Relaxed structures from a DFT study of these cases:
- an O vacancy with added F near the interface of amorphous HfO2 on amorphous SiO2
- an O vacancy near the interface of amorphous HfO2 on amorphous SiO2

They can include metastable forms and reference structures, such as a clean host or a free molecule. Learned potentials proposed many of the starting structures, and made any amorphous part.

A periodic cell (FHf40O150Si35, charge +1), relaxed in r2SCAN:
226
Lattice="11 0 0 0 11 0 0 0 24.3671" pbc="T T T"
O 7.014 3.681 0.063
Hf 8.021 7.344 0.138
Si 7.974 2.368 0.169
Hf 3.306 10.76 0.211
O 1.17 3.26 0.565
O 0.812 8.725 0.622
O 7.013 1.254 0.919
Hf 4.318 7.596 0.869
O 9.282 2.788 1.082
Hf 10.578 4.602 1.149
O 6.229 8.017 1.179
O 1.641 0.258 1.298
O 9.034 8.716 1.386
Hf 7.241 10.086 1.427
Hf 10.807 10.412 1.407
O 8.696 5.85 1.529
O 3.986 0.903 1.862
O 3.468 9.295 1.852
O 8.974 0.125 2.026
Hf 2.225 2.108 2.054
O 0.639 5.856 2.28
O 4.143 3.396 2.504
O 3.429 6.717 2.457
Hf 5.634 1.972 2.683
O 0.123 1.377 2.915
O 5.844 10.795 2.915
O 7.361 3.017 2.987
O 0.167 9.137 3.03
Hf 9.206 1.875 3.107
O 9.799 4.102 3.244
Hf 7.891 4.976 3.237
Hf 1.607 7.627 3.193
O 7.481 9.057 3.241
O 1.489 3.446 3.406
Hf 9.317 8.265 3.388
Hf 3.715 10.466 3.477
O 5.975 5.505 3.642
Hf 4.006 5.107 3.651
O 2.532 1.016 3.917
Hf 0.372 4.976 4.329
O 8.118 0.564 4.412
O 8.343 6.659 4.383
O 10.884 7.087 4.384
O 2.748 8.765 4.43
O 5.32 1.717 4.61
O 2.173 5.988 4.574
Hf 6.693 10.04 4.749
Hf 1.124 1.976 4.995
O 9.974 2.276 5.205
O 4.718 10.167 5.172
O 3.872 3.901 5.302
O 9.197 9.12 5.297
O 7.619 4.408 5.479
O 6.16 8.158 5.458
O 4.464 6.302 5.555
O 0.298 0.143 5.694
O 1.265 3.872 5.816
Hf 6.529 6.203 5.75
Hf 9.264 0.316 6.049
O 10.143 5.261 6.034
Hf 4.118 8.384 6.083
Hf 9.796 7.263 6.195
Hf 4.452 2.232 6.329
O 2.44 1.672 6.626
Hf 9.04 3.58 6.611
Hf 2.759 5.167 6.559
F 7.298 10.498 6.735
O 8.255 1.754 7.092
O 8.043 6.808 7.094
O 0.458 8.024 7.054
O 2.775 9.751 7.256
Hf 0.813 10.047 7.258
O 4.969 0.582 7.481
O 3.205 7.026 7.465
O 5.897 2.963 7.606
O 5.075 8.824 7.842
O 9.786 10.388 7.776
O 3.416 3.732 7.939
O 10.984 3.035 8.028
O 1.247 5.518 7.965
O 5.845 5.808 8.047
Hf 6.711 1.15 8.378
Hf 1.831 2.28 8.519
O 8.77 4.255 8.511
O 0.951 0.45 8.697
Hf 1.657 7.413 8.734
Hf 3.983 10.377 8.877
Hf 7.826 6.119 9.017
Hf 5.107 4.088 9.247
Hf 10.841 4.669 9.21
O 9.837 6.539 9.2
Hf 4.865 7.404 9.238
O 3.391 1.337 9.471
O 0.431 8.948 9.488
O 3.154 8.54 9.589
O 6.015 10.532 9.617
O 8.479 1.232 9.661
O 6.878 7.702 9.742
Hf 10.157 10.9 9.769
O 3.816 5.812 9.92
O 6.026 2.278 10.028
O 6.867 4.716 10.218
O 1.412 3.622 10.281
O 1.108 6.297 10.427
O 8.87 9.191 10.364
Hf 8.035 3.03 10.592
O 9.861 3.864 10.929
Hf 10.503 7.687 10.905
O 10.948 1.145 11.008
O 4.017 3.671 11.023
Hf 6.859 9.381 11.034
O 5.023 8.313 11.233
O 3.827 10.601 11.248
Hf 4.165 1.687 11.403
Hf 2.629 5.121 11.457
O 9.784 9.633 11.468
O 8.923 6.685 11.723
Hf 0.281 2.772 11.945
O 7.419 10.916 12.099
Si 4.104 9.302 12.163
O 2.385 1.959 12.36
O 7.906 2.473 12.435
O 0.474 7.533 12.593
O 5.483 1.552 12.838
O 7.244 8.184 12.913
Si 7.058 1.201 13.005
O 3.518 5.942 13.016
O 2.873 8.7 12.993
O 1.074 4.432 13.066
Si 8.38 7.012 13.193
O 5.245 9.713 13.294
Si 1.841 1.459 13.844
O 0.318 1.951 13.776
O 1.968 10.883 13.945
O 7.702 5.787 13.989
Si 0.069 7.523 14.141
Si 6.181 8.662 14.108
O 9.455 7.714 14.181
O 9.697 4.211 14.339
Si 2.244 9.371 14.346
Si 4.348 6.047 14.393
O 5.383 7.318 14.418
O 7.477 0.913 14.538
Si 0.293 4.595 14.539
O 5.08 4.609 14.598
O 2.8 2.154 14.917
O 0.46 6.159 14.886
O 0.873 8.717 14.859
Si 8.384 4.812 15.109
O 7.077 9.386 15.231
O 3.337 9.284 15.525
O 7.246 3.808 15.706
Si 7.698 10.846 15.712
O 3.535 6.301 15.788
O 0.729 3.842 15.895
Si 5.631 3.882 15.948
O 4.998 2.411 16.22
O 9.242 10.874 16.229
Si 3.451 1.974 16.384
O 8.942 5.67 16.361
O 3.192 0.483 16.91
O 0.369 1.368 16.862
O 6.846 0.249 17.015
Si 3.387 9.902 17.018
Si 0.959 2.877 17.168
O 5.081 4.746 17.223
Si 4.3 6.181 17.226
Si 10.053 0.596 17.447
O 2.565 2.876 17.398
O 5.523 7.223 17.429
O 4.83 9.695 17.631
Si 8.976 5.726 17.971
O 2.382 9.092 17.984
Si 6.192 10.321 18.145
O 9.189 1.737 18.235
O 3.225 6.538 18.382
O 0.239 3.361 18.539
O 10.32 6.462 18.474
O 7.081 9.025 18.535
O 8.789 4.258 18.595
O 7.771 6.55 18.571
O 10.408 10.514 18.603
Si 6.527 7.506 18.666
Si 9.724 3.043 19.042
Si 2.632 7.902 19.067
O 5.953 0.222 19.445
O 1.254 7.565 19.769
Si 10.713 7.175 19.867
O 5.867 7.176 20.106
Si 9.884 10.144 20.098
O 3.625 8.441 20.247
O 9.882 8.533 20.204
O 8.402 10.716 20.394
Si 6.998 0.468 20.637
O 9.639 2.868 20.662
O 7.184 2.054 20.774
O 10.495 6.129 21.097
Si 4.681 7.573 21.121
O 10.856 10.844 21.203
Si 8.32 2.835 21.608
O 3.889 6.28 21.692
O 7.758 4.302 21.977
O 6.301 10.924 21.981
O 5.368 8.459 22.317
Si 0.38 0.317 22.648
O 0.946 1.855 22.599
O 5.16 4.22 22.662
Si 10.632 6.566 22.652
O 0.991 7.508 22.66
O 2.548 4.108 22.766
Si 3.833 5.137 22.856
O 8.524 2.042 23.03
Si 6.12 9.719 23.002
O 1.689 10.282 22.983
Si 6.653 4.615 23.132
O 9.379 7.433 23.118
Si 1.93 2.797 23.499
O 6.757 6.142 23.566
Si 1.56 8.678 23.578
O 10.728 5.327 23.71
O 3.165 8.625 23.842
O 7.502 9.345 23.768
O 10.416 0.031 23.89
O 3.063 1.801 24.107
O 3.888 5.914 24.267
O 5.271 10.29 24.285

A periodic cell (FHf40O150Si35, charge -1), relaxed in r2SCAN:
226
Lattice="11 0 0 0 11 0 0 0 24.3671" pbc="T T T"
O 7.063 3.638 0.063
Si 8.068 2.346 0.16
Hf 8.054 7.347 0.167
Hf 3.291 10.721 0.259
O 0.838 8.595 0.503
O 1.2 3.278 0.565
O 7.12 1.197 0.877
Hf 4.361 7.573 0.929
O 9.378 2.798 1.042
Hf 10.618 4.657 1.145
O 1.557 0.235 1.323
O 8.733 5.723 1.327
O 6.279 8.028 1.266
Hf 10.824 10.197 1.263
O 9.088 8.657 1.467
Hf 7.394 10.098 1.53
O 3.985 0.847 1.858
O 3.474 9.266 1.852
O 9.184 0.174 1.984
Hf 2.273 2.135 2.076
O 0.588 5.954 2.333
O 4.233 3.299 2.388
O 3.422 6.694 2.469
Hf 5.718 1.911 2.619
O 7.453 2.931 2.888
O 5.909 10.807 2.866
O 0.337 1.751 3.043
Hf 7.839 4.915 3.031
O 0.253 9.102 3.012
Hf 9.364 1.933 3.119
O 9.838 4.163 3.211
Hf 1.684 7.623 3.287
O 1.877 3.73 3.355
O 5.902 5.434 3.418
O 7.718 9.288 3.392
Hf 3.728 10.466 3.504
Hf 3.858 4.938 3.564
Hf 9.431 8.3 3.607
O 2.635 1.085 3.936
O 8.27 6.656 4.033
O 8.349 0.65 4.39
Hf 0.367 5.058 4.371
O 2.812 8.809 4.438
O 5.516 1.72 4.588
O 2.221 6.043 4.619
O 10.957 7.117 4.598
Hf 6.735 10.262 4.853
Hf 1.212 2.073 5.031
O 10.041 2.435 5.238
O 4.749 10.261 5.163
O 3.988 3.968 5.317
O 7.562 4.433 5.251
O 6.238 8.309 5.344
Hf 6.586 6.349 5.367
O 4.576 6.379 5.602
O 9.369 8.968 5.555
O 0.396 0.256 5.655
O 1.323 3.966 5.798
O 10.122 5.295 6.064
Hf 9.319 0.475 6.168
Hf 4.235 8.448 6.151
Hf 4.605 2.268 6.292
Hf 8.904 3.694 6.502
O 2.592 1.789 6.576
Hf 2.843 5.284 6.593
Hf 9.917 7.267 6.586
O 7.424 10.714 6.683
O 7.895 6.669 6.956
O 2.967 9.828 7.042
O 8.419 1.89 7.216
O 0.602 8.178 7.249
Hf 1.043 10.167 7.189
O 4.981 0.622 7.452
O 3.206 7.114 7.511
O 6.018 2.908 7.637
O 1.238 5.602 7.928
O 5.154 8.83 7.893
O 10.174 10.714 7.882
O 3.474 3.853 7.952
O 0.147 2.974 8.058
Hf 6.835 0.875 8.323
O 8.828 4.327 8.428
O 5.622 5.793 8.404
Hf 2.001 2.348 8.515
O 1.738 0.328 8.692
Hf 3.847 10.598 8.848
Hf 7.668 6.074 8.939
O 9.722 6.709 8.905
Hf 1.71 7.409 8.953
F 8.052 9.89 9.036
Hf 10.826 4.643 9.118
Hf 5.171 3.916 9.265
Hf 4.802 7.527 9.342
O 3.677 1.686 9.513
O 3.095 8.801 9.533
O 8.464 1.217 9.741
O 0.34 8.925 9.73
O 5.825 10.646 9.687
O 6.862 7.635 9.847
Hf 9.976 10.669 9.875
O 3.302 6.29 10.078
O 6.072 2.276 10.204
O 6.943 4.637 10.2
O 1.462 3.602 10.271
O 0.787 6.141 10.415
Hf 8.035 2.959 10.642
O 9.908 3.77 10.837
O 10.984 0.965 10.907
Hf 10.295 7.594 10.883
Hf 7.023 9.46 10.862
O 4.044 3.895 11.051
O 9.126 9.268 11.109
O 5.035 8.542 11.247
O 3.761 10.828 11.395
Hf 4.273 1.835 11.482
Hf 2.492 5.166 11.502
O 8.786 6.508 11.716
Hf 0.316 2.654 11.806
Si 4.113 9.486 12.207
O 7.22 10.925 12.159
O 2.4 2.05 12.37
O 7.997 2.423 12.504
O 0.405 7.546 12.503
O 7.143 8.181 12.868
O 2.852 8.774 12.949
O 5.505 1.739 13.01
O 0.917 4.404 13.005
Si 7.04 1.233 13.075
O 3.358 5.949 13.124
Si 8.253 6.991 13.146
O 5.13 9.793 13.476
O 0.286 1.923 13.693
Si 1.824 1.491 13.816
O 7.588 5.81 14.026
Si 10.994 7.526 14.047
O 1.963 10.922 13.987
O 9.379 7.702 14.083
Si 6.124 8.679 14.083
Si 2.193 9.383 14.307
O 9.591 4.22 14.399
Si 4.268 6.078 14.433
O 5.313 7.336 14.424
Si 0.192 4.593 14.48
O 7.503 0.9 14.589
O 5.005 4.636 14.646
O 0.378 6.165 14.812
O 0.795 8.728 14.761
O 2.751 2.182 14.927
Si 8.292 4.854 15.135
O 7.078 9.34 15.222
O 3.207 9.244 15.56
O 7.183 3.828 15.748
Si 7.694 10.787 15.711
O 0.69 3.858 15.838
O 3.507 6.331 15.866
Si 5.57 3.888 15.972
O 4.96 2.407 16.237
O 9.242 10.807 16.23
Si 3.413 1.97 16.378
O 8.826 5.748 16.381
O 0.34 1.379 16.801
O 3.185 0.478 16.919
O 6.856 0.201 17.026
Si 3.356 9.893 17.021
Si 0.922 2.892 17.104
O 5.029 4.722 17.275
Si 4.309 6.185 17.269
Si 10.053 0.58 17.406
O 2.519 2.876 17.386
O 5.582 7.175 17.439
O 4.819 9.668 17.607
Si 8.945 5.729 17.981
O 2.389 9.127 18.067
Si 6.177 10.29 18.146
O 9.18 1.709 18.207
O 0.205 3.367 18.482
O 8.755 4.234 18.542
O 10.318 6.433 18.456
O 3.282 6.579 18.454
O 7.066 9.004 18.569
O 10.459 10.513 18.559
O 7.798 6.543 18.707
Si 6.532 7.482 18.707
Si 9.702 3.031 18.996
Si 2.644 7.923 19.128
O 5.965 0.196 19.453
Si 10.703 7.16 19.847
O 1.249 7.526 19.757
O 5.82 7.16 20.118
Si 9.935 10.148 20.052
O 9.896 8.538 20.159
O 3.596 8.45 20.348
O 8.463 10.743 20.349
Si 7.04 0.452 20.622
O 9.641 2.875 20.618
O 7.201 2.043 20.769
O 10.451 6.129 21.08
O 10.95 10.833 21.126
Si 4.686 7.574 21.182
Si 8.343 2.832 21.593
O 3.909 6.273 21.754
O 7.78 4.295 21.979
O 6.399 10.889 21.977
O 5.444 8.445 22.335
O 1.03 7.504 22.53
Si 0.438 0.271 22.599
O 0.976 1.822 22.604
Si 10.662 6.571 22.631
O 5.202 4.206 22.684
O 2.596 4.073 22.779
Si 3.87 5.112 22.905
O 1.754 10.242 22.948
O 8.59 2.039 23.004
Si 6.156 9.728 23.038
O 9.421 7.44 23.14
Si 6.694 4.604 23.157
Si 1.946 2.776 23.523
Si 1.64 8.616 23.492
O 6.783 6.133 23.59
O 10.836 5.346 23.678
O 3.219 8.55 23.833
O 7.522 9.359 23.841
O 10.425 10.911 23.773
O 3.06 1.77 24.14
O 5.222 10.318 24.222
O 3.937 5.872 24.322

A periodic cell (FHf40O150Si35, charge -1), relaxed in r2SCAN:
226
Lattice="11 0 0 0 11 0 0 0 24.3671" pbc="T T T"
O 7.045 3.725 0.045
Si 7.994 2.405 0.18
Hf 8.061 7.374 0.163
Hf 3.348 10.794 0.216
O 1.228 3.289 0.548
O 0.83 8.771 0.572
O 7.022 1.297 0.917
Hf 4.347 7.621 0.902
O 9.311 2.836 1.064
O 1.674 0.301 1.249
Hf 10.613 4.634 1.168
O 6.262 8.022 1.199
O 9.064 8.75 1.386
Hf 10.844 10.449 1.392
O 8.727 5.869 1.514
Hf 7.283 10.122 1.467
O 9.018 0.182 1.948
O 4.015 0.928 1.853
O 3.48 9.313 1.863
Hf 2.257 2.135 2.059
O 0.671 5.895 2.277
O 4.174 3.409 2.521
O 3.464 6.731 2.47
Hf 5.669 1.987 2.717
O 0.17 1.415 2.854
O 5.857 10.822 2.918
O 7.388 3.054 2.971
O 0.218 9.165 2.995
Hf 9.25 1.919 3.092
O 9.834 4.149 3.221
Hf 1.652 7.66 3.221
Hf 7.913 5.012 3.261
O 7.547 9.133 3.266
O 1.522 3.485 3.391
Hf 9.354 8.299 3.396
Hf 3.75 10.484 3.495
Hf 4.027 5.114 3.694
O 5.994 5.531 3.656
O 2.561 1.037 3.893
O 8.188 0.62 4.314
Hf 0.401 5.016 4.339
O 8.392 6.695 4.353
O 10.947 7.133 4.394
O 2.767 8.796 4.455
O 5.358 1.723 4.637
O 2.208 6.006 4.582
Hf 6.703 10.092 4.831
Hf 1.149 2.009 4.976
O 10.019 2.352 5.148
O 4.719 10.185 5.199
O 3.901 3.903 5.324
O 9.274 9.124 5.28
O 7.667 4.454 5.463
O 6.178 8.175 5.47
O 0.31 0.186 5.564
O 4.478 6.316 5.582
O 1.294 3.902 5.812
Hf 6.542 6.225 5.785
Hf 9.22 0.379 6.037
O 10.189 5.325 6.02
Hf 9.841 7.332 6.202
Hf 4.151 8.399 6.158
Hf 4.486 2.217 6.381
O 2.432 1.646 6.6
Hf 9.113 3.617 6.605
Hf 2.777 5.176 6.599
O 7.313 10.685 6.644
O 8.391 1.839 7.136
O 8.084 6.853 7.08
O 0.479 8.097 7.095
Hf 0.893 10.144 7.122
O 2.823 9.711 7.28
O 4.897 0.559 7.528
O 3.176 7.037 7.48
O 5.945 2.877 7.63
O 9.934 10.404 7.671
O 3.435 3.703 7.927
O 5.105 8.783 7.923
O 0.002 3.065 7.981
O 1.241 5.538 7.987
O 5.873 5.807 7.999
Hf 6.799 0.891 8.275
Hf 1.815 2.239 8.499
O 8.812 4.283 8.492
O 0.996 0.413 8.668
Hf 1.635 7.439 8.772
Hf 7.807 6.078 8.958
Hf 3.946 10.387 8.966
F 8.021 9.913 9.061
Hf 10.836 4.652 9.234
Hf 5.124 4.012 9.257
O 9.809 6.523 9.276
Hf 4.882 7.404 9.351
O 3.359 1.338 9.489
O 0.37 8.922 9.598
O 8.443 1.271 9.65
O 3.145 8.506 9.655
O 5.842 10.616 9.74
Hf 10.03 10.689 9.707
O 3.845 5.779 9.933
O 6.914 7.583 9.861
O 5.967 2.268 10.103
O 1.4 3.536 10.245
O 6.862 4.688 10.173
O 1.107 6.246 10.454
Hf 7.986 2.973 10.585
O 9.87 3.74 10.898
Hf 7.113 9.416 10.883
O 10.816 0.927 11.003
O 3.982 3.635 11.025
Hf 10.431 7.65 10.967
O 9.226 9.281 11.029
O 5.119 8.419 11.264
O 3.724 10.615 11.328
Hf 4.245 1.654 11.373
Hf 2.596 5.06 11.438
Hf 0.284 2.583 11.847
O 8.982 6.566 11.902
O 7.307 10.909 12.131
Si 4.165 9.346 12.21
O 2.377 1.892 12.316
O 7.868 2.452 12.45
O 0.482 7.71 12.606
O 5.436 1.585 12.934
O 7.273 8.216 12.934
Si 7.004 1.203 13.034
O 1.012 4.347 12.97
O 3.473 5.907 12.998
O 2.956 8.663 13.048
Si 8.396 7.06 13.298
O 5.206 9.773 13.42
O 0.317 1.871 13.731
Si 1.855 1.413 13.803
O 1.994 10.845 14.012
Si 0.094 7.556 14.148
Si 6.178 8.681 14.094
O 7.699 5.891 14.172
O 9.633 4.173 14.277
Si 4.326 6.064 14.348
O 9.488 7.793 14.261
Si 0.237 4.549 14.42
O 5.364 7.324 14.371
Si 2.317 9.333 14.386
O 7.471 0.905 14.559
O 5.071 4.635 14.59
O 0.433 6.113 14.757
O 2.786 2.16 14.878
O 0.975 8.642 14.948
Si 8.395 4.79 15.14
O 7.063 9.363 15.272
O 3.394 9.291 15.595
O 7.223 3.824 15.745
O 3.493 6.323 15.739
Si 7.655 10.834 15.725
O 0.682 3.822 15.797
Si 5.606 3.927 15.949
O 4.954 2.469 16.246
O 9.19 10.872 16.278
Si 3.409 2.01 16.355
O 9.096 5.502 16.413
O 3.156 0.527 16.912
O 0.317 1.392 16.857
O 6.779 0.271 17.008
Si 0.9 2.913 17.101
Si 3.364 9.951 17.062
O 5.067 4.828 17.209
Si 4.25 6.242 17.177
O 2.503 2.918 17.353
O 5.425 7.338 17.384
Si 10.012 0.625 17.459
O 4.756 9.788 17.799
Si 8.962 5.716 17.995
O 2.33 9.142 18.006
O 9.155 1.779 18.247
Si 6.17 10.378 18.185
O 3.172 6.574 18.341
O 7.688 6.574 18.352
O 0.176 3.438 18.462
O 10.257 6.508 18.527
O 7.059 9.066 18.53
Si 6.48 7.551 18.591
O 10.393 10.556 18.618
O 8.731 4.312 18.749
Si 9.705 3.079 19.059
Si 2.61 7.933 19.06
O 6.002 0.29 19.486
O 1.243 7.582 19.776
Si 10.701 7.21 19.905
O 5.87 7.181 20.046
Si 9.908 10.187 20.123
O 3.626 8.449 20.229
O 9.889 8.577 20.241
O 8.432 10.755 20.445
Si 7.036 0.523 20.683
O 9.699 2.862 20.677
O 7.23 2.11 20.791
O 10.5 6.159 21.127
Si 4.711 7.604 21.092
O 10.917 10.888 21.184
Si 8.38 2.869 21.629
O 3.931 6.317 21.686
O 7.836 4.346 21.98
O 6.336 10.991 22.026
O 5.421 8.52 22.246
Si 0.446 0.351 22.635
O 1.009 1.891 22.577
O 5.223 4.268 22.624
O 1.045 7.531 22.639
Si 10.677 6.6 22.681
O 2.61 4.14 22.755
Si 3.891 5.173 22.852
O 1.753 10.309 22.945
O 8.554 2.067 23.042
Si 6.159 9.747 23.011
Si 6.71 4.665 23.118
O 9.435 7.477 23.149
Si 1.992 2.826 23.493
O 6.807 6.196 23.527
Si 1.611 8.711 23.555
O 10.782 5.355 23.717
O 3.211 8.641 23.841
O 7.533 9.363 23.774
O 10.469 0.065 23.857
O 3.134 1.822 24.061
O 3.952 5.942 24.263
O 5.301 10.284 24.295

A periodic cell (FHf40O150Si35, charge -1), relaxed in r2SCAN:
226
Lattice="11 0 0 0 11 0 0 0 24.3671" pbc="T T T"
O 7.075 3.662 0.08
Hf 8.036 7.354 0.095
Si 8.039 2.327 0.161
Hf 3.267 10.688 0.278
O 0.788 8.61 0.469
O 1.206 3.259 0.564
O 7.064 1.168 0.808
Hf 4.326 7.55 0.946
O 9.361 2.77 1.03
Hf 10.607 4.638 1.117
O 6.246 7.997 1.218
O 1.529 0.22 1.298
O 8.743 5.748 1.259
Hf 10.776 10.209 1.252
O 9.062 8.673 1.379
Hf 7.328 10.091 1.482
O 3.953 0.798 1.881
O 3.455 9.25 1.899
O 9.111 0.156 1.969
Hf 2.23 2.086 2.081
O 0.57 5.925 2.309
O 4.13 3.26 2.365
O 3.356 6.672 2.474
Hf 5.648 1.881 2.624
O 7.402 2.853 2.791
Hf 7.77 4.848 2.893
O 5.913 10.795 2.907
O 0.279 1.692 3.025
O 0.207 9.075 2.97
Hf 9.311 1.917 3.118
O 9.782 4.153 3.143
O 5.805 5.365 3.321
Hf 1.635 7.616 3.307
O 7.63 9.161 3.289
O 1.789 3.67 3.381
Hf 3.755 4.9 3.541
Hf 9.368 8.19 3.452
Hf 3.751 10.447 3.55
O 2.579 1.028 3.955
O 8.182 6.566 3.955
O 8.313 0.587 4.386
Hf 0.28 5.034 4.366
O 10.88 7.094 4.513
O 2.771 8.801 4.49
O 5.341 1.728 4.56
O 2.133 6.007 4.621
Hf 6.834 10.062 4.889
Hf 1.138 2.073 5.005
O 7.501 4.279 4.972
O 9.967 2.504 5.205
O 4.834 10.134 5.176
O 3.889 3.934 5.303
Hf 6.494 6.166 5.251
O 9.21 8.934 5.344
O 4.495 6.325 5.534
O 6.295 8.142 5.472
O 0.307 0.269 5.621
O 1.252 3.943 5.819
O 10.102 5.326 6.072
Hf 9.264 0.586 6.155
Hf 4.219 8.368 6.162
Hf 4.48 2.241 6.286
Hf 8.726 3.879 6.484
Hf 9.777 7.366 6.51
O 2.476 1.699 6.601
Hf 2.749 5.223 6.593
O 7.426 10.716 6.723
O 7.766 5.92 6.865
O 8.325 2.004 7.149
O 2.926 9.817 7.135
Hf 0.972 10.12 7.098
O 0.5 8.113 7.178
O 3.105 7.088 7.437
O 4.948 0.611 7.452
O 5.953 2.961 7.527
O 10 10.51 7.737
F 8.469 8.116 7.811
O 3.424 3.752 7.938
O 5.108 8.751 7.926
O 1.231 5.524 8.019
O 0.085 2.916 8.105
Hf 6.799 1 8.231
O 5.555 5.786 8.43
Hf 1.895 2.247 8.524
O 8.784 4.172 8.555
O 1.25 0.294 8.705
Hf 7.682 6.026 8.905
Hf 1.705 7.356 8.947
Hf 3.977 10.448 8.866
Hf 5.146 3.938 9.207
Hf 10.801 4.583 9.196
O 9.72 6.436 9.155
Hf 4.82 7.453 9.421
O 3.523 1.436 9.502
O 8.481 1.05 9.612
O 3.114 8.722 9.578
O 6.048 10.484 9.56
O 0.378 8.85 9.684
Hf 10.21 10.7 9.722
O 6.853 7.559 9.91
O 6.054 2.2 10.024
O 3.311 6.2 10.033
O 6.916 4.592 10.19
O 1.433 3.54 10.306
Hf 8.065 2.899 10.486
O 0.833 6.154 10.533
O 9.028 9.281 10.647
O 9.883 3.729 10.909
Hf 10.27 7.572 10.863
Hf 7.023 9.387 10.932
O 10.944 0.928 11.03
O 4.03 3.804 10.969
O 5.044 8.451 11.322
O 3.865 10.735 11.337
Hf 4.225 1.782 11.421
Hf 2.49 5.107 11.484
Hf 0.284 2.629 11.869
O 8.837 6.594 11.903
Si 4.125 9.43 12.24
O 7.25 10.865 12.187
O 2.409 1.992 12.374
O 7.978 2.378 12.37
O 0.268 7.846 12.531
O 5.498 1.706 12.907
Si 7.039 1.224 13.019
O 0.972 4.384 12.991
O 7.165 8.222 12.977
O 2.848 8.762 12.984
O 3.413 5.931 13.057
Si 8.284 7.058 13.319
O 5.119 9.803 13.503
Si 1.85 1.493 13.848
O 0.313 1.927 13.759
O 1.994 10.927 14.022
Si 10.972 7.633 14.085
O 7.621 5.869 14.188
Si 6.101 8.711 14.159
O 9.6 4.188 14.273
O 9.367 7.806 14.278
Si 0.191 4.614 14.429
Si 4.27 6.07 14.403
Si 2.224 9.39 14.353
O 5.297 7.349 14.459
O 7.455 0.95 14.566
O 5.028 4.641 14.633
O 0.368 6.196 14.681
O 2.778 2.232 14.924
O 0.85 8.733 14.87
Si 8.352 4.777 15.141
O 7.028 9.411 15.297
O 3.276 9.28 15.573
Si 7.677 10.871 15.721
O 7.191 3.809 15.761
O 0.677 3.925 15.812
O 3.428 6.295 15.793
Si 5.576 3.923 15.983
O 9.237 10.914 16.203
O 4.931 2.462 16.304
Si 3.376 2.028 16.405
O 9.084 5.479 16.397
O 0.309 1.468 16.831
O 3.064 0.536 16.914
Si 3.343 9.962 17.027
O 6.905 0.301 17.071
Si 0.882 2.987 17.102
O 5.055 4.831 17.246
Si 4.18 6.21 17.23
Si 10.012 0.673 17.415
O 2.481 2.961 17.387
O 5.291 7.364 17.475
O 4.809 9.872 17.603
Si 8.917 5.734 17.968
O 2.402 9.127 18.036
O 9.147 1.822 18.203
O 7.614 6.581 18.238
Si 6.18 10.396 18.171
O 3.082 6.494 18.389
O 0.143 3.504 18.455
O 10.199 6.557 18.479
Si 6.423 7.536 18.616
O 6.99 9.053 18.584
O 10.379 10.586 18.564
O 8.692 4.349 18.761
Si 9.675 3.114 19.039
Si 2.596 7.897 19.079
O 5.953 0.287 19.48
O 1.187 7.638 19.749
Si 10.651 7.237 19.863
O 5.887 7.099 20.083
Si 9.892 10.208 20.068
O 3.632 8.362 20.249
O 9.829 8.599 20.194
O 8.427 10.802 20.392
Si 7.009 0.521 20.665
O 9.675 2.862 20.65
O 7.194 2.11 20.791
O 10.447 6.153 21.055
Si 4.72 7.527 21.123
O 10.943 10.87 21.114
Si 8.367 2.853 21.614
O 3.949 6.241 21.732
O 7.827 4.321 22.005
O 6.339 10.953 22.004
O 5.419 8.476 22.25
O 1.054 7.472 22.522
Si 0.441 0.278 22.592
O 0.995 1.82 22.599
Si 10.676 6.552 22.615
O 5.221 4.174 22.681
O 2.62 4.051 22.78
Si 3.893 5.09 22.896
O 1.746 10.229 22.926
O 8.578 2.036 23.008
Si 6.115 9.734 23.009
O 9.437 7.43 23.11
Si 6.705 4.604 23.153
Si 1.967 2.758 23.528
O 6.753 6.145 23.54
Si 1.62 8.61 23.481
O 10.844 5.313 23.64
O 7.491 9.348 23.781
O 10.416 10.928 23.757
O 3.196 8.54 23.859
O 3.066 1.737 24.146
O 5.206 10.27 24.241
O 3.943 5.859 24.309
